Relaxed surfaces of TiVCr2Nb16O14 (P4/mmm)

Miller indices refer to the conventional cell with roughly a = 6.0 Å, c = 11.9 Å. A slab's termination, or an adsorbate's site, needn't be the most stable one. Unless it was free, the lattice is the bulk crystal's, which may come from another functional.

A (001) slab (2 Cr, 16 Nb, 14 O, 1 Ti and 1 V atoms), relaxed in PBEsol with the first 12 atoms held:
34
Lattice="5.9677 0 0 0 5.9677 0 0 0 24.8009" pbc="T T F"
Nb 1.502 1.502 11.101
Nb 4.466 1.502 11.101
Nb 1.502 4.466 11.101
Nb 4.466 4.466 11.101
O 0 0 11.407
O 2.984 2.984 11.393
Nb 2.984 0 13.252
O 1.495 1.495 13.264
O 4.472 1.495 13.264
Nb 0 2.984 13.252
O 1.495 4.472 13.264
O 4.472 4.472 13.264
O 0 0 7.325
O 2.984 2.984 7.359
Nb 1.501 1.501 7.815
Nb 4.466 1.501 7.815
Nb 1.501 4.466 7.815
Nb 4.466 4.466 7.815
Ti 0 0 9.399
Cr 2.984 0 9.42
Cr 0 2.984 9.42
V 2.984 2.984 9.408
O 0 0 15.281
O 2.984 2.984 15.284
Nb 1.492 1.492 15.373
Nb 4.476 1.492 15.373
Nb 1.492 4.476 15.373
Nb 4.476 4.476 15.373
Nb 2.984 0 17.292
Nb 0 2.984 17.292
O 1.492 1.492 17.395
O 4.476 1.492 17.395
O 1.492 4.476 17.395
O 4.476 4.476 17.395

A (110) slab (6 Cr, 48 Nb, 42 O, 3 Ti and 3 V atoms), relaxed in PBEsol with the first 34 atoms held:
102
Lattice="8.4396 0 0 0 11.8664 0 0 0 25.3431" pbc="T T F"
Cr 2.11 0 11.623
Cr 6.33 0 11.623
Nb 0 1.703 11.637
Nb 4.22 1.703 11.61
O 0 3.866 11.628
Nb 2.11 3.854 11.623
O 4.22 3.866 11.619
Nb 6.33 3.854 11.623
Nb 0 5.933 11.624
Nb 4.22 5.933 11.623
O 0 8.001 11.628
Nb 2.11 8.012 11.623
O 4.22 8.001 11.619
Nb 6.33 8.012 11.623
Nb 0 10.164 11.637
Nb 4.22 10.164 11.61
V 0 0 13.733
Ti 4.22 0 13.733
Nb 2.096 1.703 13.733
Nb 6.343 1.703 13.733
O 0 1.994 13.733
O 4.22 2.008 13.733
O 2.105 3.866 13.733
O 6.334 3.866 13.733
O 0 5.933 13.733
Nb 2.11 5.933 13.733
O 4.22 5.933 13.733
Nb 6.33 5.933 13.733
O 2.105 8.001 13.733
O 6.334 8.001 13.733
O 0 9.872 13.733
O 4.22 9.858 13.733
Nb 2.096 10.164 13.733
Nb 6.343 10.164 13.733
O 0 3.887 7.031
O 0 7.98 7.031
O 4.22 3.873 7.053
O 4.22 7.993 7.053
Nb 4.22 1.548 7.424
Nb 0 1.623 7.402
Nb 0 10.243 7.402
Nb 4.22 10.319 7.424
Cr 2.077 0 7.492
Cr 6.363 0 7.492
Nb 2.113 3.876 7.476
Nb 6.327 3.876 7.476
Nb 0 5.933 7.493
Nb 4.22 5.933 7.501
Nb 2.113 7.991 7.476
Nb 6.327 7.991 7.476
Nb 2.109 5.933 9.416
Nb 6.331 5.933 9.416
Ti 0 0 9.507
V 4.22 0 9.483
Nb 2.122 1.695 9.487
Nb 6.318 1.695 9.487
O 0 2.029 9.489
O 4.22 2.009 9.486
O 2.114 3.856 9.483
O 6.326 3.856 9.483
O 0 5.933 9.513
O 4.22 5.933 9.515
O 2.114 8.011 9.483
O 6.326 8.011 9.483
O 0 9.838 9.489
O 4.22 9.857 9.486
Nb 2.122 10.171 9.487
Nb 6.318 10.171 9.487
O 0 3.848 15.799
O 4.22 3.863 15.799
O 0 8.019 15.799
O 4.22 8.003 15.799
Cr 2.082 0 15.916
Cr 6.357 0 15.916
Nb 0 1.701 15.863
Nb 4.22 1.74 15.865
Nb 2.104 3.843 15.877
Nb 6.335 3.843 15.877
Nb 0 5.933 15.872
Nb 4.22 5.933 15.88
Nb 2.104 8.024 15.877
Nb 6.335 8.024 15.877
Nb 4.22 10.127 15.865
Nb 0 10.165 15.863
Nb 2.156 1.766 17.848
Nb 6.284 1.766 17.848
Nb 2.109 5.933 17.79
Nb 6.33 5.933 17.79
Nb 2.156 10.1 17.848
Nb 6.284 10.1 17.848
V 4.22 0 17.86
O 2.117 3.896 17.895
O 6.323 3.896 17.895
O 0 5.933 17.879
O 4.22 5.933 17.884
O 2.117 7.97 17.895
O 6.323 7.97 17.895
O 0 1.907 17.967
O 0 9.96 17.967
O 4.22 1.918 18.062
O 4.22 9.948 18.062
Ti 0 0 18.215
